Relaxed point defects in Ir9Si3Zn5Ga (P-6m2)

Each is one defect in a periodic cell, named by the atoms that it adds and removes. Nearby atoms may have rearranged, and its site needn't be the most stable one. Unless it was free, the lattice is the bulk crystal's, which may come from another functional.

One interstitial H atom (Ga4HIr36Si12Zn20), relaxed in r2SCAN with the lattice free:
73
Lattice="4.6203 7.2588 -0.2184 3.9762 -6.8874 0.0001 0.4426 0.2553 -16.38" pbc="T T T"
Si 7.034 1.748 -16.353
Si 5.046 5.19 -16.353
Ir 4.566 -4.271 -15.917
Ir 2.576 -0.825 -15.917
Ir 5.047 0.6 -15.336
Ir 3.059 4.044 -15.337
Ir 6.727 3.866 -15.154
Ir 8.719 0.424 -15.148
Ir 4.602 -1.953 -14.274
Ir 2.613 1.491 -14.271
Si 6.723 -0.728 -14.187
Si 4.732 2.714 -14.18
Si 4.459 -4.334 -13.476
Si 2.468 -0.886 -13.476
Ir 6.855 1.647 -13.517
Ir 4.869 5.086 -13.517
Ir 6.547 -3.121 -12.632
Ir 4.562 0.316 -12.632
Ir 2.79 -2.999 -12.308
Ir 0.795 0.441 -12.293
Zn 7.059 -0.534 -11.746
Zn 5.085 2.918 -11.737
Zn 4.918 -1.77 -11.19
Zn 2.939 1.679 -11.208
Zn 4.782 -4.156 -10.791
Zn 2.784 -0.695 -10.791
Zn 7.216 1.844 -10.834
Zn 5.22 5.3 -10.834
Ir 5 0.578 -9.853
Ir 3.016 4.015 -9.853
Ir 2.865 -2.955 -9.6
Ir 0.865 0.481 -9.553
Zn 7.331 -0.377 -9.223
Zn 5.389 3.094 -9.227
Ga 2.956 1.689 -8.561
Ga 4.888 -1.787 -8.543
Zn 4.019 -4.452 -7.846
Zn 2.146 -1.207 -7.846
H 0.978 0.547 -7.814
Ga 6.268 1.315 -7.747
Ga 4.288 4.744 -7.747
Ir 6.198 -3.331 -6.952
Ir 4.207 0.119 -6.952
Ir 8.495 0.295 -6.836
Ir 6.495 3.732 -6.847
Zn 4.125 -2.228 -5.807
Zn 6.317 -0.962 -5.812
Zn 2.169 1.235 -5.756
Zn 4.35 2.493 -5.824
Zn 6.485 1.431 -5.27
Zn 4.498 4.874 -5.27
Zn 4.051 -4.561 -5.015
Zn 2.067 -1.124 -5.015
Ir 4.409 0.232 -4.226
Ir 2.421 3.676 -4.226
Ir 8.253 0.155 -4.046
Ir 6.264 3.599 -4.037
Ir 3.956 -2.325 -3.115
Si 6.171 -1.046 -3.096
Ir 1.967 1.118 -3.104
Si 4.182 2.397 -3.098
Si 3.833 -4.69 -2.46
Si 1.846 -1.249 -2.46
Ir 6.345 1.349 -2.368
Ir 4.356 4.794 -2.368
Ir 5.884 -3.506 -1.544
Ir 3.898 -0.066 -1.544
Ir 2.241 -3.316 -1.183
Ir 0.248 0.126 -1.185
Ir 6.411 -0.908 -0.657
Ir 4.419 2.534 -0.661
Si 4.264 -2.148 -0.301
Si 2.275 1.296 -0.302
